Relaxed structures: Pm-3n W(100) on P-31m CaSb2O6(10-12)

2 cells of W(100) on 1 of CaSb2O6(10-12), with [010] along [1-210]; the film is strained by +4.3% and +3.0% in the plane and −1.8% along its normal. The learned potential PET-MAD placed the film on the substrate, for up to three pairs of terminations. DFT then relaxed up to 6 Å on each side of the interface, with the rest of the substrate held and the rest of the film rigid, and the same atoms of each slab alone.

The interface (Ca9O54Sb18W40), relaxed in r2SCAN+rVV10:
121
Lattice="5.2529 0 0 0 10.3765 0 0 0 46.08" pbc="T T F"
O 0.465 4.649 6.97
O 4.795 1.276 7.138
Sb 0.31 2.856 7.741
O 3.603 6.506 7.747
Ca 5.187 9.666 8.162
O 1.991 2.406 8.348
O 0.934 7.487 8.297
Sb 5.198 5.731 8.584
O 4.58 3.854 9.121
O 3.241 9.002 9.158
Sb 2.6 7.085 9.337
O 1.619 5.382 9.635
O 0.94 0.024 10.062
O 4.266 6.444 10.246
Ca 2.639 3.29 10.262
O 3.605 1.064 10.625
Sb 2.615 9.729 10.918
O 1.91 7.878 11.061
O 0.698 2.525 11.457
Sb 5.244 0.677 11.685
O 4.281 9.319 11.938
O 3.606 4.025 12.259
Ca 5.237 7.164 12.334
O 1.66 0.017 12.554
O 0.966 5.055 12.828
Sb 0 3.338 13.131
O 4.559 1.484 13.359
O 3.32 6.522 13.633
Sb 2.626 4.668 13.86
O 1.66 2.952 14.164
O 0.966 7.99 14.437
Ca 2.626 0.809 14.589
O 4.287 4.005 14.742
O 3.593 9.044 15.015
Sb 2.626 7.327 15.319
O 1.933 5.473 15.546
O 0.694 0.135 15.82
Sb 0 8.657 16.048
O 4.287 6.94 16.351
O 3.593 1.602 16.625
Ca 0 4.798 16.777
O 1.66 7.994 16.929
O 0.966 2.656 17.203
Sb 0 0.939 17.506
O 4.559 9.462 17.734
O 3.32 4.123 18.007
Sb 2.626 2.269 18.235
O 1.66 0.552 18.538
O 0.966 5.591 18.812
Ca 2.626 8.787 18.964
O 4.287 1.606 19.116
O 3.593 6.645 19.39
Sb 2.626 4.928 19.693
O 1.933 3.074 19.921
O 0.694 8.112 20.195
Sb 0 6.258 20.422
O 4.287 4.541 20.726
O 3.588 9.592 20.99
Ca 0.023 2.44 21.215
O 1.655 5.584 21.301
O 0.939 0.273 21.613
Sb 5.246 8.904 21.867
O 4.547 7.056 22.095
O 3.364 1.734 22.424
Sb 2.627 10.278 22.593
O 1.64 8.56 22.941
O 1.04 3.135 23.32
Ca 2.57 6.294 23.321
O 4.24 9.49 23.468
O 3.659 4.263 23.82
Sb 2.719 2.557 24.168
O 2.059 0.664 24.335
O 0.804 5.68 24.57
Sb 0.083 3.969 24.905
O 4.413 2.152 25.095
Ca 0.044 0.05 25.217
O 1.784 3.224 25.873
Sb 0.865 7.383 26.548
O 4.308 4.411 26.579
O 3.786 10.328 27.032
O 1.418 0.288 27.085
W 2.743 3.882 27.948
W 5.237 5.203 28.182
W 5.217 0.07 28.329
W 2.693 1.341 28.32
W 2.547 9.08 28.271
W 2.583 6.468 28.469
W 0.011 2.677 29.308
W 5.176 7.83 29.267
W 2.646 2.694 30.617
W 4.009 5.234 30.645
W 1.297 0.058 30.685
W 3.936 0.058 30.693
W 1.377 5.228 30.662
W 2.604 7.856 30.663
W 0.021 2.65 31.805
W 5.237 7.812 31.807
W 0.006 0.037 33.11
W 2.63 1.337 33.11
W 2.635 3.926 33.108
W 0.006 5.225 33.11
W 2.63 6.525 33.11
W 2.635 9.115 33.108
W 0.008 2.629 34.331
W 0.008 7.817 34.331
W 1.308 0.036 35.583
W 3.963 0.037 35.582
W 2.633 2.633 35.578
W 1.308 5.224 35.583
W 3.963 5.225 35.582
W 2.633 7.821 35.578
W 0.004 2.628 36.827
W 0.004 7.817 36.827
W 2.633 1.324 37.956
W 2.639 3.934 37.958
W 2.633 6.512 37.956
W 2.639 9.123 37.958
W 0.008 0.038 38.174
W 0.008 5.226 38.174
W 5.251 2.635 39.155
W 5.251 7.823 39.155

The strained slab of Pm-3n W(100) alone (W40), relaxed in r2SCAN+rVV10:
40
Lattice="5.2529 0 0 0 10.3765 0 0 0 24" pbc="T T F"
W 0.062 5.114 6.531
W 0.062 10.302 6.531
W 2.687 1.199 6.631
W 2.688 3.841 6.633
W 2.687 6.388 6.631
W 2.688 9.029 6.633
W 0.061 2.517 7.447
W 0.061 7.705 7.447
W 2.688 2.518 8.918
W 1.354 5.113 8.926
W 4.022 5.113 8.925
W 2.688 7.707 8.918
W 1.354 10.301 8.926
W 4.022 10.301 8.925
W 0.061 2.519 10.059
W 0.061 7.707 10.059
W 2.684 1.225 11.356
W 2.69 3.814 11.355
W 0.061 5.113 11.356
W 2.684 6.413 11.356
W 2.69 9.003 11.355
W 0.061 10.302 11.356
W 0.063 2.517 12.578
W 0.063 7.705 12.578
W 2.687 2.521 13.825
W 1.362 5.112 13.829
W 4.018 5.113 13.829
W 2.687 7.709 13.825
W 1.362 10.3 13.829
W 4.018 10.301 13.829
W 0.059 2.516 15.073
W 0.059 7.705 15.073
W 2.687 1.212 16.202
W 2.694 3.822 16.204
W 2.687 6.4 16.202
W 2.694 9.011 16.204
W 0.063 5.114 16.421
W 0.063 10.303 16.421
W 0.052 2.523 17.401
W 0.052 7.711 17.401

The interface (Ca9O54Sb18W40), relaxed in r2SCAN+rVV10:
121
Lattice="5.2529 0 0 0 10.3765 0 0 0 44.8" pbc="T T F"
O 0.465 4.649 6.72
O 4.795 1.276 6.888
Sb 0.31 2.856 7.491
O 3.603 6.506 7.497
Ca 5.187 9.666 7.912
O 0.934 7.487 8.048
O 1.991 2.406 8.099
Sb 5.198 5.731 8.335
O 4.58 3.854 8.871
O 3.241 9.002 8.908
Sb 2.6 7.085 9.087
O 1.619 5.382 9.385
O 0.94 0.024 9.813
Ca 2.639 3.29 10.012
O 4.266 6.444 9.996
O 3.605 1.064 10.375
Sb 2.615 9.729 10.668
O 1.91 7.878 10.812
O 0.698 2.525 11.207
Sb 5.244 0.677 11.436
O 4.281 9.319 11.688
O 3.606 4.025 12.009
Ca 5.237 7.164 12.084
O 1.66 0.017 12.304
O 0.966 5.055 12.578
Sb 0 3.338 12.881
O 4.559 1.484 13.109
O 3.32 6.522 13.383
Sb 2.626 4.668 13.61
O 1.66 2.952 13.914
O 0.966 7.99 14.187
Ca 2.626 0.809 14.34
O 4.287 4.005 14.492
O 3.593 9.044 14.765
Sb 2.626 7.327 15.069
O 1.933 5.473 15.296
O 0.694 0.135 15.57
Sb 0 8.657 15.798
O 4.287 6.94 16.101
O 3.593 1.602 16.375
Ca 0 4.798 16.527
O 1.66 7.994 16.679
O 0.966 2.656 16.953
Sb 0 0.939 17.256
O 4.559 9.462 17.484
O 3.32 4.123 17.758
Sb 2.626 2.269 17.985
O 1.66 0.552 18.288
O 0.966 5.591 18.562
Ca 2.626 8.787 18.714
O 4.287 1.606 18.866
O 3.593 6.645 19.14
Sb 2.626 4.928 19.444
O 1.933 3.074 19.671
O 0.694 8.112 19.945
Sb 0 6.258 20.173
O 4.287 4.541 20.476
O 3.574 9.557 20.725
Ca 0.018 2.409 20.858
O 1.668 5.621 21.055
O 0.947 0.252 21.288
Sb 5.238 8.916 21.614
O 4.548 7.075 21.861
O 3.283 1.739 21.97
Sb 2.611 10.261 22.308
O 1.628 8.571 22.695
O 1 3.284 22.858
Ca 2.637 6.5 23.239
O 4.274 9.631 23.203
O 3.611 4.336 23.491
Sb 2.676 2.591 23.64
O 1.959 0.744 23.974
O 0.633 5.778 24.407
Sb 0.035 3.918 24.495
O 4.354 2.119 24.562
Ca 0.01 0.129 25.17
O 1.768 3.207 25.312
O 3.473 7.559 25.282
O 0.805 8.608 26.101
Sb 5.145 6.78 26.173
O 4.518 4.079 26.317
W 2.594 8.151 27.072
W 2.778 3.211 27.183
W 0.121 3.61 28.236
W 0.051 8.896 28.306
W 3.949 1.116 28.517
W 1.437 6.264 28.547
W 1.325 1.149 28.552
W 4.057 6.288 28.61
W 2.751 8.873 29.508
W 2.697 3.719 29.568
W 2.726 1.134 30.896
W 0.098 2.433 30.866
W 0.088 4.975 30.867
W 2.717 6.324 30.916
W 0.107 7.62 30.867
W 0.111 10.187 30.859
W 2.726 3.735 32.121
W 2.714 8.935 32.083
W 1.415 1.144 33.326
W 4.038 1.142 33.326
W 0.101 3.737 33.327
W 1.415 6.332 33.326
W 4.038 6.331 33.326
W 0.101 8.925 33.327
W 2.727 3.737 34.627
W 2.727 8.925 34.627
W 0.099 2.449 35.742
W 0.101 5.023 35.742
W 0.099 7.637 35.742
W 0.101 10.212 35.742
W 2.728 1.143 35.755
W 2.728 6.332 35.755
W 2.726 3.737 37.242
W 2.726 8.925 37.242
W 1.435 1.144 38.021
W 4.034 1.139 38.018
W 1.435 6.332 38.021
W 4.034 6.327 38.018
W 0.098 3.737 38.091
W 0.098 8.925 38.091

The strained slab of Pm-3n W(100) alone (W40), relaxed in r2SCAN+rVV10:
40
Lattice="5.2529 0 0 0 10.3765 0 0 0 24" pbc="T T F"
W 2.728 3.759 6.588
W 2.728 8.947 6.588
W 0.104 3.759 7.607
W 0.104 8.948 7.607
W 1.413 1.165 7.756
W 4.052 1.165 7.758
W 1.413 6.354 7.756
W 4.052 6.353 7.758
W 2.731 3.759 8.927
W 2.731 8.948 8.927
W 0.104 2.468 10.136
W 0.104 5.05 10.137
W 0.104 7.657 10.136
W 0.104 10.239 10.137
W 2.731 1.165 10.181
W 2.731 6.354 10.181
W 2.732 3.76 11.454
W 2.732 8.948 11.454
W 1.419 1.167 12.626
W 4.041 1.165 12.627
W 0.104 3.759 12.627
W 1.419 6.355 12.626
W 4.041 6.353 12.627
W 0.104 8.947 12.627
W 2.731 3.759 13.928
W 2.731 8.947 13.928
W 0.103 2.472 15.042
W 0.105 5.046 15.042
W 0.103 7.66 15.042
W 0.105 10.234 15.042
W 2.732 1.166 15.056
W 2.732 6.354 15.056
W 2.73 3.759 16.543
W 2.73 8.947 16.543
W 1.439 1.166 17.322
W 4.038 1.162 17.319
W 4.038 6.35 17.319
W 1.439 6.355 17.322
W 0.101 3.76 17.392
W 0.101 8.948 17.392
